Relaxed structures from a DFT study of the reaction O-SiMe2(NMe2)* + O3 → O-SiMe(NMe2)(CH2-OOOH)* (oxidant's insertion; following O-H* + SiMe2(NMe2)2 → O-SiMe2(NMe2)* + HNMe2; the grafted Si is bonded to one O of the surface) on α-cristobalite SiO2(101) with 4.9 single silanols per nm²

They can include metastable forms and reference structures, such as a clean host or a free molecule. Learned potentials proposed many of the starting structures, and made any amorphous part.

A slab (C4H27NO67Si33), relaxed in r2SCAN+rVV10 with the first 40 atoms held:
132
Lattice="12.8567 0 0 -2.0524 12.6918 0 0 0 27.5" pbc="T T F"
H 7.08 2.814 6
H 3.353 5.987 6
H -0.375 9.16 6
H 8.755 12.333 6
H 1.73 0.184 6.474
H 10.859 3.357 6.474
H 7.132 6.53 6.474
H 3.405 9.703 6.474
O 5.86 1.102 7.332
O 2.133 4.275 7.332
O 11.262 7.448 7.332
O 7.535 10.621 7.332
Si 6.589 2.542 7.355
Si 2.862 5.715 7.355
Si -0.866 8.888 7.355
Si 8.264 12.061 7.355
Si 2.254 0.294 7.843
O 9.266 0.518 7.774
Si 11.383 3.467 7.843
O 5.539 3.691 7.774
Si 7.656 6.64 7.843
O 1.812 6.864 7.774
Si 3.929 9.813 7.843
O 10.942 10.037 7.774
O 0 2.816 7.898
O 9.129 5.989 7.898
O 5.402 9.162 7.898
O 1.675 12.335 7.898
Si 5.232 0.017 8.345
O 2.383 1.84 8.29
Si 1.505 3.19 8.345
O 11.512 5.013 8.29
Si 10.634 6.363 8.345
O 7.785 8.186 8.29
Si 6.907 9.536 8.345
O 4.058 11.358 8.29
O 7.806 2.577 8.414
O 4.078 5.75 8.414
O 0.351 8.923 8.414
O 9.48 12.096 8.414
Si 5.371 4.889 8.845
Si 9.105 1.72 8.851
O 10.408 2.674 8.864
O 6.68 5.838 8.869
Si 1.654 8.069 8.859
O 2.957 9.021 8.861
Si 10.775 11.237 8.851
O -0.775 12.189 8.865
O 5.312 0.654 9.821
O 1.524 3.813 9.837
O 10.683 6.987 9.831
O 6.917 10.173 9.829
O 5.11 4.284 10.322
O 10.533 10.665 10.341
O 8.905 1.158 10.351
O 1.5 7.538 10.38
Si 4.629 0.359 11.244
O 1.786 11.644 11.157
O 0.116 2.148 11.296
Si 0.903 3.563 11.304
O 9.266 5.305 11.256
Si 10.049 6.722 11.286
O 5.569 8.459 11.28
Si 6.303 9.904 11.294
O 3.596 1.563 11.553
O 9.021 7.921 11.623
O -0.086 4.78 11.681
O 5.262 11.076 11.676
Si 5.67 4.449 11.824
Si 9.404 1.342 11.88
O 7.147 3.816 11.93
Si 1.983 7.749 11.916
Si 11.075 10.842 11.856
O -0.304 10.214 11.968
O 10.873 0.708 12.072
O 5.79 6 12.233
O 3.453 7.13 12.166
O 9.522 2.898 12.304
Si 8.652 4.259 12.325
O 2.075 9.307 12.349
Si 1.203 10.672 12.326
O -1.657 12.4 12.266
O 5.76 0.365 12.402
Si 12.407 1.082 12.385
O 2.096 3.541 12.405
O 11.202 6.726 12.416
Si 5.021 7.412 12.394
O 7.496 9.939 12.385
Si 3.4 2.648 12.731
O 8.362 0.553 12.826
O 4.689 3.639 12.847
Si -0.298 5.927 12.812
Si 8.796 9.056 12.756
O 10.077 10.038 12.847
Si 5.053 12.237 12.785
O 0.939 6.96 12.86
O 1.273 11.501 13.713
O 8.728 5.01 13.77
O 12.512 1.714 13.878
O 5.29 7.999 13.884
H 3.175 0.889 14.056
O 3.186 1.859 14.141
H 6.216 8.14 14.131
H 0.533 1.913 14.22
O 8.435 8.333 14.174
O 4.858 11.556 14.231
O -0.409 5.295 14.297
H 8.789 7.445 14.297
H 8.164 4.596 14.44
H 11.788 4.611 14.437
H 1.902 11.211 14.463
H 5.798 3.312 14.72
O 6.746 3.398 14.928
H 3.585 9.053 14.951
H 1.863 8.931 15.343
H 5.222 1.116 15.398
C 2.824 9.332 15.678
Si 4.276 11.633 15.748
N 2.734 10.798 15.79
O 7.156 1.445 16.094
C 5.925 0.743 16.158
O 6.886 2.858 16.239
H 3.071 8.869 16.64
H 5.775 9.879 16.578
H 0.805 10.69 16.598
C 1.754 11.187 16.81
H 1.577 12.262 16.782
C 5.528 10.897 16.887
H 6.448 11.486 16.866
H 5.469 0.866 17.147
H 2.067 10.904 17.823
H 5.17 10.864 17.918
